Relaxed surfaces of Cd4Hg3Te6I2 (P3m1)

Miller indices refer to the conventional cell with roughly a = 9.1 Å, c = 7.5 Å. A slab's termination, or an adsorbate's site, needn't be the most stable one. Unless it was free, the lattice is the bulk crystal's, which may come from another functional.

A (11-20) slab (12 Cd, 9 Hg, 6 I and 18 Te atoms), relaxed in r2SCAN+rVV10:
45
Lattice="7.49 0 0 0 15.709 0 0 0 28.585" pbc="T T F"
Te 2.885 12.028 7.202
Te 6.819 8.925 7.315
Hg 4.31 9.818 7.784
Cd 0.344 11.382 8.134
Te 2.865 7.988 9.601
Hg 4.018 12.95 9.615
Te 6.751 13.346 9.742
I 6.656 5.19 9.778
I 2.849 15.663 9.751
Cd 7.484 8.081 9.892
Cd 3.946 5.673 10.503
Te 6.904 1.106 11.699
Cd 7.431 11.582 11.759
Hg 4.042 9.267 11.897
Te 2.808 11.77 11.945
Hg 4.203 1.071 12.046
Te 2.855 3.704 12.009
Cd 7.465 3.739 12.343
Te 6.731 8.976 12.379
Te 2.887 0.026 14.292
Cd 0.028 0.384 14.292
Hg 4.074 4.803 14.292
Te 6.724 5.539 14.292
I 2.813 7.742 14.292
Cd 3.577 13.04 14.292
I 6.585 13.095 14.292
Cd 7.465 3.739 16.242
Te 6.731 8.976 16.206
Hg 4.203 1.071 16.539
Te 2.855 3.704 16.576
Te 2.808 11.77 16.64
Hg 4.042 9.267 16.688
Cd 7.431 11.582 16.826
Te 6.904 1.106 16.886
Cd 3.946 5.673 18.082
Cd 7.484 8.081 18.693
I 6.656 5.19 18.807
Te 6.751 13.346 18.843
I 2.849 15.663 18.834
Te 2.865 7.988 18.984
Hg 4.018 12.95 18.97
Cd 0.344 11.382 20.451
Hg 4.31 9.818 20.801
Te 6.819 8.925 21.27
Te 2.885 12.028 21.383

A (21-30) slab (16 Cd, 12 Hg, 8 I and 24 Te atoms), relaxed in r2SCAN+rVV10 with the first 29 atoms held:
60
Lattice="7.49 0 0 0 23.9959 0 0 0 28.5247" pbc="T T F"
I 2.848 8.57 11.606
Te 2.878 20.542 11.577
Te 6.831 6.339 12.035
Hg 4.144 18.048 11.953
Hg 4.144 5.845 12.131
Te 6.831 17.883 12.429
Cd 0.019 1.228 13.019
Te 2.878 0.895 13.083
Te 2.878 12.842 13.127
Te 6.831 10.057 13.323
Cd 0.019 12.731 13.448
Cd 3.691 22.282 13.585
I 6.665 22.282 13.585
Hg 4.144 10.387 13.704
Cd 0.019 4.894 14.289
Te 2.878 5.116 14.545
I 2.848 17.14 14.575
Hg 4.144 2.622 14.921
Te 6.831 14.909 15.004
Hg 4.144 14.415 15.099
Te 6.831 2.457 15.397
Cd 0.019 9.798 15.988
Te 2.878 9.465 16.052
Te 2.878 21.412 16.096
Te 6.831 18.627 16.292
Cd 0.019 21.301 16.417
Cd 3.691 6.856 16.554
I 6.665 6.856 16.554
Hg 4.144 18.957 16.673
Te 2.944 20.05 6.864
Te 6.914 16.902 7.489
Hg 4.481 18.032 7.675
Cd 0.416 19.489 7.876
I 2.839 0.045 8.798
Hg 4.046 21.462 9.097
Te 6.809 21.717 9.071
Te 2.981 16.435 9.86
Te 2.96 4.471 10.01
Cd 0.129 16.549 10.165
Te 6.769 1.531 10.39
Hg 4.075 2.046 10.717
I 6.753 13.662 10.651
Cd 0.332 4.051 10.794
Cd 4.058 14.336 11.155
Cd 0.025 20.371 11.368
Cd 0.004 13.552 17.296
I 2.907 1.76 17.533
Hg 4.327 11.277 17.539
Te 2.896 13.696 17.594
Te 6.803 23.429 18.017
Hg 4.034 23.139 18.06
Te 6.883 11.067 18.389
Cd 4.085 15.855 18.777
Cd 0.134 18.273 18.89
Te 2.985 18.264 19.236
I 6.766 15.401 19.565
Cd 0.426 21.827 19.962
Hg 4.479 20.524 20.671
Te 2.957 22.713 20.688
Te 6.921 19.558 21.265

A (10-10) slab (8 Cd, 6 Hg, 4 I and 12 Te atoms), relaxed in r2SCAN+rVV10 with the first 15 atoms held:
30
Lattice="7.49 0 0 0 9.0696 0 0 0 27.8176" pbc="T T F"
Cd 0.019 2.595 10.928
Cd 0.019 6.475 10.928
Te 2.878 2.301 11.098
Te 2.878 6.768 11.098
Hg 4.144 4.535 12.269
Cd 3.691 0 12.426
I 6.665 0 12.426
Te 6.831 4.535 12.773
I 2.848 4.535 15.044
Te 2.878 0 15.084
Cd 0.019 0 15.423
Te 6.831 2.568 16.18
Te 6.831 6.502 16.18
Hg 4.144 2.131 16.432
Hg 4.144 6.938 16.432
Te 2.894 4.535 6.893
I 2.756 0 7.444
Cd 0.304 4.535 7.873
Te 6.746 2.009 8.362
Hg 4.025 2.502 8.381
Hg 4.025 6.568 8.381
Te 6.746 7.061 8.362
Cd 0.045 1.976 18.752
Cd 0.045 7.093 18.752
Te 2.928 2.193 19.077
Te 2.928 6.877 19.077
Cd 4.246 4.535 19.423
Hg 4.446 0 19.854
I 6.88 4.535 20.349
Te 7.023 0 20.654

A (01-11) slab (8 Cd, 6 Hg, 4 I and 12 Te atoms), relaxed in r2SCAN+rVV10 with the first 12 atoms held:
30
Lattice="9.0696 0 0 -4.5348 10.8532 0 0 0 25.3397" pbc="T T F"
Te -2.301 9.983 10.906
Te 2.301 9.983 10.906
Hg 0 0.851 11.013
Cd 4.535 5.456 11.272
Te 0 3.071 12.611
I 4.535 2.705 12.729
I 0 7.134 13.581
Te 4.535 7.183 13.575
Hg -2.403 9.033 13.561
Hg 2.403 9.033 13.561
Cd 1.94 2.203 14.374
Cd 7.13 2.203 14.374
Te 4.535 8.361 6.91
Te 4.535 1.835 7.908
I 0 2.047 8.145
Hg 2.607 3.531 8.774
Hg 6.463 3.531 8.774
Cd -2.89 7.909 8.971
Cd 2.89 7.909 8.971
Te -1.931 5.633 10.295
Te 1.931 5.633 10.295
Cd 4.535 0.677 10.513
Te -1.97 10.689 15.678
Te 1.97 10.689 15.678
Hg 0 5.124 15.833
Cd 4.535 5.719 15.961
Cd 4.535 9.969 16.334
Te 2.375 4.051 16.509
Te 6.695 4.051 16.509
I 4.535 7.738 18.03
